Relaxed structures: F-43m GaP(100) on R-3 CaSnO3(10-14)

6 cells of GaP(100) on 2 of CaSnO3(10-14), with [010] along [1-210]; the film is strained by +1.3% and −0.2% in the plane and −0.5% along its normal. The learned potential PET-MAD placed the film on the substrate, for up to three pairs of terminations. DFT then relaxed up to 6 Å on each side of the interface, with the rest of the substrate held and the rest of the film rigid, and the same atoms of each slab alone.

The interface (28 Ca, 42 Ga, 84 O, 42 P and 28 Sn atoms), relaxed in r2SCAN+rVV10:
224
Lattice="5.5036 0 0 0 16.2775 0 0 0 51.84" pbc="T T F"
O 3.832 0.21 6.524
O 3.832 8.349 6.524
O 5.064 5.6 7.148
O 5.064 13.739 7.148
O 0.91 1.284 7.234
O 0.91 9.422 7.234
Sn 5.427 7.565 7.493
Sn 5.427 15.704 7.493
Ca 5.488 3.33 7.604
Ca 5.488 11.469 7.604
Ca 2.918 5.326 7.908
Ca 2.918 13.464 7.908
Sn 2.73 0.902 8.045
Sn 2.73 9.041 8.045
O 3.362 2.914 8.245
O 3.362 11.053 8.245
O 1.753 7.175 8.376
O 1.753 15.313 8.376
O 4.33 8.088 9.142
O 4.33 16.227 9.142
O 1.128 4.163 9.373
O 1.128 12.302 9.373
O 2.09 1.298 10.049
O 2.09 9.437 10.049
O 3.705 5.09 10.1
O 3.705 13.229 10.1
Sn 2.743 3.206 10.315
Sn 2.743 11.345 10.315
Ca 2.737 7.132 10.582
Ca 2.737 15.271 10.582
Ca 0.01 0.783 10.848
Ca 0.01 8.922 10.848
Sn 0.004 4.688 11.025
Sn 0.004 12.827 11.025
O 4.544 2.817 11.234
O 4.544 10.956 11.234
O 0.659 6.604 11.339
O 0.659 14.743 11.339
O 1.628 3.708 11.985
O 1.628 11.846 11.985
O 3.876 7.909 12.366
O 3.876 16.048 12.366
O 4.838 5.008 13.025
O 4.838 13.147 13.025
O 0.962 0.671 13.087
O 0.962 8.81 13.087
Sn 0 6.93 13.317
Sn 0 15.069 13.317
Ca 0 2.704 13.513
Ca 0 10.842 13.513
Ca 2.752 4.496 13.816
Ca 2.752 12.634 13.816
Sn 2.752 0.269 14.012
Sn 2.752 8.408 14.012
O 1.79 6.528 14.242
O 1.79 14.667 14.242
O 3.418 2.191 14.303
O 3.418 10.33 14.303
O 4.379 7.429 14.963
O 4.379 15.568 14.963
O 1.124 3.492 15.344
O 1.124 11.63 15.344
O 2.086 0.591 16.003
O 2.086 8.73 16.003
O 3.713 4.393 16.065
O 3.713 12.531 16.065
Sn 2.752 2.513 16.294
Sn 2.752 10.652 16.294
Ca 2.752 6.425 16.491
Ca 2.752 14.564 16.491
Ca 0 0.079 16.794
Ca 0 8.217 16.794
Sn 0 3.991 16.99
Sn 0 12.13 16.99
O 4.542 2.111 17.22
O 4.542 10.25 17.22
O 0.666 5.913 17.281
O 0.666 14.052 17.281
O 1.628 3.012 17.94
O 1.628 11.151 17.94
O 3.876 7.213 18.322
O 3.876 15.352 18.322
O 4.838 4.312 18.981
O 0.962 8.114 19.042
O 4.838 12.451 18.981
O 0.962 16.253 19.042
Sn 0 6.234 19.272
Sn 0 14.373 19.272
Ca 0 2.008 19.468
Ca 0 10.147 19.468
Ca 2.752 3.8 19.771
Ca 2.752 11.939 19.771
Sn 2.752 7.713 19.968
Sn 2.752 15.851 19.968
O 1.79 5.833 20.197
O 1.79 13.972 20.197
O 3.418 1.496 20.259
O 3.418 9.634 20.259
O 4.379 6.734 20.918
O 4.379 14.872 20.918
O 1.124 2.796 21.299
O 1.124 10.935 21.299
O 2.093 16.186 21.949
O 3.694 3.728 22.012
O 2.121 8.045 21.97
O 3.725 11.807 22.039
Sn 2.749 1.833 22.255
Sn 2.76 9.964 22.273
Ca 2.718 13.828 22.382
Ca 2.82 5.77 22.568
Ca 0.035 7.542 22.665
Ca 5.483 15.709 22.676
Sn 5.499 3.315 22.899
Sn 0.014 11.422 22.978
O 4.567 1.45 23.114
O 0.639 5.268 23.089
O 4.568 9.549 23.2
O 0.631 13.345 23.173
O 1.624 2.389 23.885
O 1.656 10.48 23.956
O 3.878 14.642 24.08
O 4.035 6.703 24.373
O 4.867 3.654 24.883
O 0.861 15.673 24.869
O 1.173 7.427 25.034
O 4.861 11.753 25.017
Sn 0.168 5.565 25.088
Sn 5.476 13.748 25.131
Ca 5.476 1.359 25.412
Ca 5.456 9.255 25.372
Sn 2.718 15.308 25.62
Ca 2.827 3.04 25.708
O 3.345 0.884 25.787
O 1.983 5.054 25.798
Ca 2.744 11.462 25.826
O 1.799 13.458 25.884
Sn 2.877 6.887 26.122
O 3.405 8.887 26.475
O 4.246 14.398 26.632
O 4.678 5.887 26.791
Ga 3.968 9.483 28.23
Ga 4.394 4.767 28.254
Ga 4.346 14.937 28.433
P 0.16 2.922 28.558
P 2.728 0.207 28.778
P 2.621 6.023 28.844
P 0.297 8.307 28.764
P 2.743 11.272 28.807
P 0.442 13.549 29.041
Ga 4.206 1.623 30.059
Ga 1.4 4.359 30.121
Ga 4.236 7.172 30.237
Ga 1.426 9.814 30.201
Ga 4.254 12.462 30.279
Ga 1.521 15.162 30.349
P 0.083 0.332 31.541
P 2.848 3.02 31.458
P 0.066 5.713 31.545
P 2.837 8.482 31.587
P 0.097 11.111 31.63
P 2.908 13.831 31.666
Ga 1.477 1.666 32.889
Ga 4.2 4.35 32.904
Ga 1.476 7.075 32.91
Ga 1.476 12.501 32.944
Ga 4.257 15.24 32.938
Ga 4.221 9.785 32.958
P 2.851 0.296 34.277
P 0.099 3.009 34.277
P 2.851 5.722 34.277
P 0.099 8.435 34.277
P 2.851 11.148 34.277
P 0.099 13.861 34.277
Ga 4.227 1.653 35.629
Ga 1.475 4.365 35.629
Ga 4.227 7.078 35.629
Ga 1.475 9.791 35.629
Ga 4.227 12.504 35.629
Ga 1.475 15.217 35.629
P 0.099 0.296 36.981
P 2.851 3.009 36.981
P 0.099 5.722 36.981
P 2.851 8.435 36.981
P 0.099 11.148 36.981
P 2.851 13.861 36.981
Ga 1.475 1.653 38.333
Ga 4.227 4.365 38.333
Ga 1.475 7.078 38.333
Ga 4.227 9.791 38.333
Ga 1.475 12.504 38.333
Ga 4.227 15.217 38.333
P 2.851 0.296 39.685
P 0.099 3.009 39.685
P 2.851 5.722 39.685
P 0.099 8.435 39.685
P 2.851 11.148 39.685
P 0.099 13.861 39.685
Ga 4.229 1.652 41.033
Ga 1.478 4.363 41.037
Ga 4.229 7.077 41.033
Ga 1.478 9.789 41.037
Ga 4.229 12.503 41.033
Ga 1.478 15.214 41.037
P 0.099 0.297 42.377
P 2.853 3.002 42.379
P 0.099 5.723 42.377
P 2.853 8.428 42.379
P 0.099 11.149 42.377
P 2.853 13.854 42.379
Ga 1.477 1.649 43.764
Ga 4.228 4.363 43.751
Ga 1.477 7.074 43.764
Ga 4.228 9.789 43.751
Ga 1.477 12.5 43.764
Ga 4.228 15.215 43.751
P 2.679 0.111 45.198
P 0.263 3.176 45.195
P 2.679 5.537 45.198
P 0.263 8.602 45.195
P 2.679 10.962 45.198
P 0.263 14.028 45.195
Ga 4.219 1.646 45.325
Ga 4.219 7.072 45.325
Ga 4.219 12.498 45.325

The strained slab of F-43m GaP(100) alone (42 Ga and 42 P atoms), relaxed in r2SCAN+rVV10:
84
Lattice="5.5036 0 0 0 16.2775 0 0 0 30.24" pbc="T T F"
Ga 4.248 4.365 6.709
Ga 4.248 9.791 6.71
Ga 4.249 15.217 6.709
P 2.704 0.472 6.895
P 0.291 2.835 6.896
P 2.703 5.898 6.896
P 0.291 8.26 6.896
P 2.703 11.324 6.896
P 0.292 13.686 6.896
Ga 4.251 1.652 8.345
Ga 1.498 4.365 8.338
Ga 4.25 7.078 8.345
Ga 1.498 9.791 8.338
Ga 4.25 12.504 8.345
Ga 1.499 15.217 8.337
P 0.125 0.295 9.713
P 2.873 3.009 9.714
P 0.124 5.72 9.714
P 2.873 8.435 9.714
P 0.125 11.146 9.714
P 2.873 13.861 9.714
Ga 1.5 1.651 11.065
Ga 4.251 4.364 11.065
Ga 1.5 7.077 11.065
Ga 4.251 9.79 11.065
Ga 1.5 12.503 11.065
Ga 4.251 15.216 11.065
P 2.875 0.293 12.417
P 0.123 3.006 12.417
P 2.875 5.719 12.417
P 0.123 8.432 12.417
P 2.875 11.145 12.417
P 0.123 13.858 12.417
Ga 4.251 1.65 13.769
Ga 1.499 4.363 13.769
Ga 4.251 7.076 13.769
Ga 1.499 9.789 13.769
Ga 4.251 12.502 13.769
Ga 1.499 15.215 13.769
P 0.123 0.293 15.121
P 2.875 3.006 15.121
P 0.123 5.719 15.121
P 2.875 8.432 15.121
P 0.123 11.145 15.121
P 2.875 13.858 15.121
Ga 1.499 1.65 16.473
Ga 4.251 4.363 16.473
Ga 1.499 7.076 16.473
Ga 4.251 9.789 16.473
Ga 1.499 12.502 16.473
Ga 4.251 15.215 16.473
P 2.875 0.293 17.825
P 0.123 3.006 17.825
P 2.875 5.719 17.825
P 0.123 8.432 17.825
P 2.875 11.145 17.825
P 0.123 13.858 17.825
Ga 4.253 1.649 19.173
Ga 1.502 4.36 19.177
Ga 4.253 7.075 19.173
Ga 1.502 9.786 19.177
Ga 4.253 12.501 19.173
Ga 1.502 15.212 19.177
P 0.123 0.295 20.517
P 2.877 3 20.518
P 0.123 5.721 20.517
P 2.877 8.426 20.518
P 0.123 11.146 20.517
P 2.877 13.851 20.518
Ga 1.501 1.646 21.903
Ga 4.251 4.361 21.891
Ga 1.501 7.072 21.903
Ga 4.251 9.787 21.891
Ga 1.501 12.498 21.903
Ga 4.251 15.213 21.891
P 2.703 0.108 23.338
P 0.287 3.174 23.335
P 2.703 5.534 23.338
P 0.287 8.6 23.335
P 2.703 10.96 23.338
P 0.287 14.025 23.335
Ga 4.243 1.644 23.464
Ga 4.243 7.07 23.464
Ga 4.243 12.495 23.464

The interface (28 Ca, 42 Ga, 84 O, 42 P and 28 Sn atoms), relaxed in r2SCAN+rVV10:
224
Lattice="5.5036 0 0 0 16.2775 0 0 0 53.76" pbc="T T F"
O 3.832 0.21 6.777
O 3.832 8.349 6.777
O 5.064 5.6 7.401
O 5.064 13.739 7.401
O 0.91 1.284 7.487
O 0.91 9.422 7.487
Sn 5.427 7.565 7.746
Sn 5.427 15.704 7.746
Ca 5.488 3.33 7.857
Ca 5.488 11.469 7.857
Ca 2.918 5.326 8.161
Ca 2.918 13.464 8.161
Sn 2.73 0.902 8.298
Sn 2.73 9.041 8.298
O 3.362 2.914 8.498
O 3.362 11.053 8.498
O 1.753 7.175 8.629
O 1.753 15.313 8.629
O 4.33 8.088 9.395
O 4.33 16.227 9.395
O 1.128 4.163 9.626
O 1.128 12.302 9.626
O 2.09 1.298 10.302
O 2.09 9.437 10.302
O 3.705 5.09 10.353
O 3.705 13.229 10.353
Sn 2.743 3.206 10.568
Sn 2.743 11.345 10.568
Ca 2.737 7.132 10.834
Ca 2.737 15.271 10.834
Ca 0.01 0.783 11.1
Ca 0.01 8.922 11.1
Sn 0.004 4.688 11.278
Sn 0.004 12.827 11.278
O 4.544 2.817 11.487
O 4.544 10.956 11.487
O 0.659 6.604 11.592
O 0.659 14.743 11.592
O 1.628 3.708 12.238
O 1.628 11.846 12.238
O 3.876 7.909 12.619
O 3.876 16.048 12.619
O 0.962 0.671 13.34
O 4.838 5.008 13.278
O 0.962 8.81 13.34
O 4.838 13.147 13.278
Sn 0 6.93 13.569
Sn 0 15.069 13.569
Ca 0 2.704 13.766
Ca 0 10.842 13.766
Ca 2.752 4.496 14.069
Ca 2.752 12.634 14.069
Sn 2.752 0.269 14.265
Sn 2.752 8.408 14.265
O 1.79 6.528 14.495
O 1.79 14.667 14.495
O 3.418 2.191 14.556
O 3.418 10.33 14.556
O 4.379 7.429 15.216
O 4.379 15.568 15.216
O 1.124 3.492 15.597
O 1.124 11.63 15.597
O 2.086 0.591 16.256
O 3.713 4.393 16.317
O 2.086 8.73 16.256
O 3.713 12.531 16.317
Sn 2.752 2.513 16.547
Sn 2.752 10.652 16.547
Ca 2.752 6.425 16.743
Ca 2.752 14.564 16.743
Ca 0 0.079 17.046
Ca 0 8.217 17.046
Sn 0 3.991 17.243
Sn 0 12.13 17.243
O 4.542 2.111 17.472
O 0.666 5.913 17.534
O 4.542 10.25 17.472
O 0.666 14.052 17.534
O 1.628 3.012 18.193
O 1.628 11.151 18.193
O 3.876 7.213 18.574
O 3.876 15.352 18.574
O 4.838 4.312 19.234
O 4.838 12.451 19.234
O 0.962 8.114 19.295
O 0.962 16.253 19.295
Sn 0 6.234 19.525
Sn 0 14.373 19.525
Ca 0 2.008 19.721
Ca 0 10.147 19.721
Ca 2.752 3.8 20.024
Ca 2.752 11.939 20.024
Sn 2.752 7.713 20.22
Sn 2.752 15.851 20.22
O 3.418 1.496 20.511
O 1.79 5.833 20.45
O 3.418 9.634 20.511
O 1.79 13.972 20.45
O 4.379 6.734 21.171
O 4.379 14.872 21.171
O 1.124 2.796 21.552
O 1.124 10.935 21.552
O 2.111 8.05 22.201
O 2.088 16.168 22.229
O 3.714 3.695 22.267
O 3.703 11.855 22.253
Sn 2.756 1.819 22.509
Sn 2.754 9.977 22.509
Ca 2.77 5.724 22.677
Ca 2.757 13.884 22.814
Ca 0.012 7.57 22.899
Ca 0.009 15.618 22.986
Sn 0.006 3.291 23.174
Sn 5.496 11.449 23.177
O 4.592 1.403 23.34
O 0.677 5.213 23.383
O 4.558 9.564 23.395
O 0.63 13.37 23.518
O 1.641 2.37 24.142
O 1.632 10.511 24.166
O 3.928 6.497 24.485
O 3.78 14.651 24.757
O 1.004 7.449 24.984
O 4.723 11.75 25.087
O 4.869 3.686 25.184
Sn 0.094 5.576 25.339
O 0.993 15.375 25.392
Sn 5.403 13.653 25.523
Ca 5.496 1.192 25.552
Ca 0.006 9.416 25.653
Ca 2.797 3.11 26.015
Sn 2.741 7.115 26.008
Ca 2.854 11.129 26.02
O 3.432 0.983 26.164
O 1.892 5.285 26.313
O 3.346 8.942 26.291
Sn 2.796 15.424 26.532
O 1.346 12.689 26.692
O 4.628 6.338 27.089
O 4.341 14.005 27.275
P 0.636 11.627 27.837
P 0.962 2.111 27.987
P 0.107 7.413 27.96
Ga 1.762 0.104 28.873
Ga 4.881 13.347 28.976
Ga 4.112 8.822 29.245
Ga 2.251 10.632 29.288
Ga 4.827 2.573 29.377
Ga 1.276 6.085 29.472
P 0.467 15.016 30.316
P 3.179 1.371 30.43
P 3.115 7.01 30.52
P 0.443 9.694 30.549
P 3.3 12.386 30.457
P 0.343 4.29 30.579
Ga 4.619 0.079 31.793
Ga 1.853 2.84 31.796
Ga 1.869 13.754 31.753
Ga 4.471 5.639 31.913
Ga 1.753 8.337 31.927
Ga 4.644 11.105 31.889
P 0.447 1.505 33.159
P 3.161 4.211 33.207
P 0.409 6.947 33.241
P 3.219 9.695 33.199
P 0.511 12.441 33.211
P 3.205 15.085 33.183
Ga 1.823 0.175 34.554
Ga 4.575 2.888 34.554
Ga 1.823 5.601 34.554
Ga 4.575 8.314 34.554
Ga 1.823 11.027 34.554
Ga 4.575 13.739 34.554
P 3.199 1.531 35.906
P 0.448 4.244 35.906
P 3.199 6.957 35.906
P 0.448 9.67 35.906
P 3.199 12.383 35.906
P 0.448 15.096 35.906
Ga 4.575 0.175 37.258
Ga 1.823 2.888 37.258
Ga 4.575 5.601 37.258
Ga 1.823 8.314 37.258
Ga 4.575 11.027 37.258
Ga 1.823 13.739 37.258
P 0.448 1.531 38.609
P 3.199 4.244 38.609
P 0.448 6.957 38.609
P 3.199 9.67 38.609
P 0.448 12.383 38.609
P 3.199 15.096 38.609
Ga 1.823 0.175 39.962
Ga 4.575 2.888 39.962
Ga 1.823 5.601 39.962
Ga 4.575 8.314 39.962
Ga 1.823 11.027 39.962
Ga 4.575 13.739 39.962
P 3.197 1.532 41.292
P 0.445 4.247 41.319
P 3.197 6.958 41.292
P 0.445 9.673 41.319
P 3.197 12.384 41.292
P 0.445 15.099 41.319
Ga 4.554 0.196 42.659
Ga 1.843 2.874 42.652
Ga 4.554 5.621 42.659
Ga 1.843 8.3 42.652
Ga 4.554 11.047 42.659
Ga 1.843 13.726 42.652
P 0.449 1.535 44.02
P 3.199 4.242 44.035
P 0.449 6.961 44.02
P 3.199 9.668 44.035
P 0.449 12.387 44.02
P 3.199 15.094 44.035
Ga 4.914 3.222 45.301
Ga 1.491 5.269 45.296
Ga 4.914 8.648 45.301
Ga 1.491 10.695 45.296
Ga 4.914 14.073 45.301
Ga 1.491 16.121 45.296
P 0.411 4.291 46.989
P 0.411 9.717 46.989
P 0.411 15.142 46.989

The strained slab of F-43m GaP(100) alone (42 Ga and 42 P atoms), relaxed in r2SCAN+rVV10:
84
Lattice="5.5036 0 0 0 16.2775 0 0 0 33.6" pbc="T T F"
P 0.447 1.516 7.059
P 0.448 6.939 7.059
P 0.447 12.368 7.059
Ga 1.486 0.515 8.743
Ga 4.937 2.541 8.744
Ga 1.489 5.941 8.743
Ga 4.94 7.966 8.744
Ga 1.486 11.367 8.743
Ga 4.937 13.393 8.744
P 3.21 1.528 10.011
P 0.463 4.24 10.028
P 3.212 6.955 10.011
P 0.462 9.666 10.029
P 3.21 12.38 10.011
P 0.461 15.092 10.028
Ga 4.571 0.159 11.391
Ga 1.849 2.893 11.393
Ga 4.572 5.584 11.39
Ga 1.85 8.318 11.393
Ga 4.571 11.01 11.391
Ga 1.849 13.745 11.393
P 0.458 1.525 12.739
P 0.458 6.951 12.739
P 0.458 12.377 12.739
P 3.211 4.239 12.753
P 3.211 9.665 12.753
P 3.211 15.091 12.753
Ga 1.833 0.168 14.097
Ga 4.585 2.881 14.097
Ga 1.833 5.594 14.097
Ga 4.585 8.307 14.097
Ga 1.833 11.02 14.097
Ga 4.585 13.733 14.097
P 3.209 1.525 15.448
P 0.458 4.237 15.448
P 3.209 6.95 15.448
P 0.458 9.663 15.448
P 3.209 12.376 15.448
P 0.458 15.089 15.448
Ga 4.585 0.168 16.8
Ga 1.833 2.881 16.8
Ga 4.585 5.594 16.8
Ga 1.833 8.307 16.8
Ga 4.585 11.02 16.8
Ga 1.833 13.733 16.8
P 0.458 1.525 18.152
P 3.209 4.237 18.152
P 0.458 6.95 18.152
P 3.209 9.663 18.152
P 0.458 12.376 18.152
P 3.209 15.089 18.152
Ga 1.833 0.168 19.504
Ga 4.585 2.881 19.504
Ga 1.833 5.594 19.504
Ga 4.585 8.307 19.504
Ga 1.833 11.02 19.504
Ga 4.585 13.733 19.504
P 3.207 1.526 20.834
P 3.207 6.952 20.834
P 3.207 12.377 20.834
P 0.455 4.241 20.862
P 0.455 9.666 20.862
P 0.455 15.092 20.862
Ga 4.564 0.189 22.202
Ga 1.853 2.868 22.195
Ga 4.564 5.614 22.202
Ga 1.853 8.293 22.195
Ga 4.564 11.04 22.202
Ga 1.853 13.719 22.195
P 0.459 1.528 23.563
P 3.209 4.236 23.578
P 0.459 6.954 23.563
P 3.209 9.662 23.578
P 0.459 12.38 23.563
P 3.209 15.087 23.578
Ga 4.924 3.215 24.844
Ga 1.501 5.263 24.839
Ga 4.924 8.641 24.844
Ga 1.501 10.688 24.839
Ga 4.924 14.066 24.844
Ga 1.501 16.114 24.839
P 0.421 4.284 26.532
P 0.421 9.71 26.532
P 0.421 15.136 26.532
